Relaxed structures: Fm-3m CaTe(100) on P-3m1 CaMg2N2(0001)

5 cells of CaTe(100) on 9 of CaMg2N2(0001), with [001] along [1-100]; the film is strained by −0.3% and −4.0% in the plane and +0.9% along its normal. The learned potential PET-MAD placed the film on the substrate, for up to three pairs of terminations. DFT then relaxed up to 6 Å on each side of the interface, with the rest of the substrate held and the rest of the film rigid, and the same atoms of each slab alone.

The interface (57 Ca, 54 Mg, 54 N and 30 Te atoms), relaxed in r2SCAN+rVV10:
195
Lattice="0 6.1023 0 -15.8542 -3.0511 0 0 0 50.4" pbc="T T F"
Mg -14.092 -2.032 7.488
Mg -10.569 -2.032 7.488
Mg -12.331 1.019 7.488
Mg -8.808 1.019 7.488
Mg -5.285 1.019 7.488
Mg -1.761 1.019 7.488
Mg -7.046 4.07 7.488
Mg -3.523 4.07 7.488
Mg 0 4.07 7.488
N -12.33 -1.016 8.08
N -8.807 -1.016 8.08
N -5.284 -1.016 8.08
N -14.092 2.035 8.08
N -10.569 2.035 8.08
N -7.046 2.035 8.08
N -3.522 2.035 8.08
N 0.001 2.035 8.08
N -1.761 5.086 8.08
Ca -15.847 -3.047 9.682
Ca -14.086 0.004 9.682
Ca -10.563 0.004 9.682
Ca -7.04 0.004 9.682
Ca -3.517 0.004 9.682
Ca -12.324 3.055 9.682
Ca -8.801 3.055 9.682
Ca -5.278 3.055 9.682
Ca -1.755 3.055 9.682
N -14.092 -2.034 11.307
N -10.568 -2.034 11.307
N -12.33 1.017 11.307
N -8.807 1.017 11.307
N -5.284 1.017 11.307
N -1.761 1.017 11.307
N -7.045 4.068 11.307
N -3.522 4.068 11.307
N 0.001 4.068 11.307
Mg -12.33 -1.017 11.853
Mg -8.807 -1.017 11.853
Mg -5.284 -1.017 11.853
Mg -14.092 2.034 11.853
Mg -10.569 2.034 11.853
Mg -7.046 2.034 11.853
Mg -3.522 2.034 11.853
Mg 0.001 2.034 11.853
Mg -1.761 5.085 11.853
Mg -14.093 -2.034 13.542
Mg -10.569 -2.034 13.542
Mg -12.331 1.017 13.542
Mg -8.808 1.017 13.542
Mg -5.285 1.017 13.542
Mg -1.762 1.017 13.542
Mg -7.046 4.068 13.542
Mg -3.523 4.068 13.542
Mg 0 4.068 13.542
N -12.331 -1.017 14.1
N -8.808 -1.017 14.1
N -5.285 -1.017 14.1
N -14.093 2.034 14.1
N -10.569 2.034 14.1
N -7.046 2.034 14.1
N -3.523 2.034 14.1
N 0 2.034 14.1
N -1.762 5.085 14.1
Ca -14.093 0 15.717
Ca -10.569 0 15.717
Ca -7.046 0 15.717
Ca -3.523 0 15.717
Ca 0 0 15.717
Ca -12.331 3.051 15.717
Ca -8.808 3.051 15.717
Ca -5.285 3.051 15.717
Ca -1.762 3.051 15.717
N -14.093 -2.034 17.333
N -10.569 -2.034 17.333
N -12.331 1.017 17.333
N -8.808 1.017 17.333
N -5.285 1.017 17.333
N -1.762 1.017 17.333
N -7.046 4.068 17.333
N -3.523 4.068 17.333
N 0 4.068 17.333
Mg -12.331 -1.017 17.892
Mg -8.808 -1.017 17.892
Mg -5.285 -1.017 17.892
Mg -14.093 2.034 17.892
Mg -10.569 2.034 17.892
Mg -7.046 2.034 17.892
Mg -3.523 2.034 17.892
Mg 0 2.034 17.892
Mg -1.762 5.085 17.892
Mg -14.101 -2.032 19.587
Mg -10.574 -2.03 19.588
Mg -15.845 1.019 19.588
Mg -12.33 1.012 19.573
Mg -8.807 1.014 19.579
Mg -5.284 1.014 19.577
Mg -1.761 1.012 19.573
Mg -7.046 4.072 19.587
Mg -3.518 4.073 19.587
N -8.828 -1.017 20.139
N -14.073 2.038 20.123
N -7.045 2.038 20.118
N -0.017 2.037 20.122
N -5.264 5.086 20.139
N -12.319 -1.02 20.161
N -10.575 2.032 20.179
N -3.518 2.033 20.177
N -1.773 5.083 20.158
Ca -14.07 -0.021 21.747
Ca -7.043 -0.012 21.719
Ca -12.399 3.025 21.743
Ca -8.773 3.032 21.736
Ca -5.319 3.032 21.733
Ca -1.694 3.025 21.742
Ca -0.019 6.082 21.743
Ca -10.56 0.076 21.77
Ca -3.528 0.076 21.768
N -7.042 4.08 23.091
N -14.089 -2.037 23.176
N 0 4.066 23.166
N -8.782 1.017 23.256
N -5.307 1.015 23.267
N -12.362 0.994 23.416
N -1.727 0.996 23.397
Mg -15.802 -0.975 23.887
Mg -14.147 2.073 23.892
Mg -7.045 2.11 23.864
Mg -8.676 -0.984 23.979
Mg -5.406 -0.991 23.985
Mg -12.403 -1.061 24.068
Mg -10.541 1.899 24.119
Mg -3.542 1.898 24.118
N -10.502 4.048 24.09
N -3.573 4.047 24.09
Mg -1.681 5.048 24.058
Ca -10.315 4.042 26.46
Ca -3.728 4.043 26.459
Te -7.017 4.001 26.676
Te -13.468 -2.091 26.837
Te -0.556 4.007 26.818
Te -10.145 0.988 26.952
Te -3.87 0.989 26.957
Ca -7.004 0.935 27.111
Ca -0.783 0.95 27.072
Ca -13.233 0.954 27.058
Te -10.166 4.05 30.039
Ca -7.009 4.032 30.028
Te -3.85 4.05 30.039
Ca -13.298 -2.065 30.078
Te -13.375 0.986 30.132
Ca -10.189 0.999 30.106
Te -7.009 0.982 30.148
Ca -3.829 1 30.109
Te -0.643 0.985 30.138
Ca -0.717 4.035 30.074
Te -13.35 -2.062 33.286
Ca -13.35 0.989 33.286
Te -10.179 0.989 33.286
Ca -7.009 0.989 33.286
Te -3.838 0.989 33.286
Ca -0.667 0.989 33.286
Ca -10.179 4.04 33.286
Te -7.009 4.04 33.286
Ca -3.838 4.04 33.286
Te -0.667 4.04 33.286
Ca -13.35 -2.062 36.496
Te -13.35 0.989 36.496
Ca -10.179 0.989 36.496
Te -7.009 0.989 36.496
Ca -3.838 0.989 36.496
Te -0.667 0.989 36.496
Te -10.179 4.04 36.496
Ca -7.009 4.04 36.496
Te -3.838 4.04 36.496
Ca -0.667 4.04 36.496
Te -13.344 -2.058 39.665
Ca -13.342 0.991 39.724
Te -10.173 0.993 39.665
Ca -7 0.991 39.724
Te -3.832 0.993 39.665
Ca -0.658 0.991 39.724
Ca -10.171 4.042 39.724
Te -7.003 4.044 39.665
Ca -3.829 4.042 39.724
Te -0.661 4.044 39.665
Ca -13.344 -2.058 42.774
Ca -10.173 0.993 42.774
Ca -3.831 0.993 42.774
Ca -7.002 4.044 42.774
Ca -0.661 4.044 42.774
Te -13.344 0.994 42.958
Te -7.002 0.994 42.958
Te -0.66 0.994 42.958
Te -10.173 4.045 42.958
Te -3.831 4.045 42.958

The strained slab of Fm-3m CaTe(100) alone (30 Ca and 30 Te atoms), relaxed in r2SCAN+rVV10:
60
Lattice="0 6.1023 0 -15.8542 -3.0511 0 0 0 30.24" pbc="T T F"
Te -13.345 -2.057 7.054
Te -10.177 0.994 7.051
Te -3.834 0.989 7.051
Te -7.005 4.042 7.052
Te -0.666 4.042 7.054
Ca -13.348 0.992 7.24
Ca -7.005 0.99 7.243
Ca -0.664 0.99 7.24
Ca -10.176 4.044 7.243
Ca -3.834 4.039 7.242
Ca -13.346 -2.064 10.282
Te -13.346 0.989 10.347
Ca -10.178 0.987 10.283
Te -7.005 0.988 10.347
Ca -3.831 0.987 10.285
Te -0.663 0.989 10.347
Te -10.176 4.039 10.346
Ca -7.005 4.038 10.281
Te -3.833 4.04 10.346
Ca -0.663 4.038 10.282
Te -13.35 -2.065 13.517
Ca -13.35 0.986 13.517
Te -10.179 0.986 13.517
Ca -7.008 0.986 13.517
Te -3.838 0.986 13.517
Ca -0.667 0.986 13.517
Ca -10.179 4.037 13.517
Te -7.008 4.037 13.517
Ca -3.838 4.037 13.517
Te -0.667 4.037 13.517
Ca -13.35 -2.065 16.726
Te -13.35 0.986 16.726
Ca -10.179 0.986 16.726
Te -7.008 0.986 16.726
Ca -3.838 0.986 16.726
Te -0.667 0.986 16.726
Te -10.179 4.037 16.726
Ca -7.008 4.037 16.726
Te -3.838 4.037 16.726
Ca -0.667 4.037 16.726
Te -13.344 -2.061 19.896
Te -10.173 0.991 19.896
Te -3.832 0.99 19.896
Te -7.002 4.042 19.896
Te -0.661 4.042 19.896
Ca -13.341 0.988 19.955
Ca -7 0.988 19.955
Ca -0.658 0.988 19.955
Ca -10.171 4.04 19.955
Ca -3.829 4.04 19.955
Ca -13.344 -2.061 23.005
Ca -10.173 0.99 23.005
Ca -3.831 0.99 23.005
Ca -7.002 4.041 23.005
Ca -0.66 4.041 23.005
Te -13.344 0.991 23.189
Te -7.002 0.991 23.189
Te -0.66 0.992 23.189
Te -10.173 4.043 23.189
Te -3.831 4.043 23.189
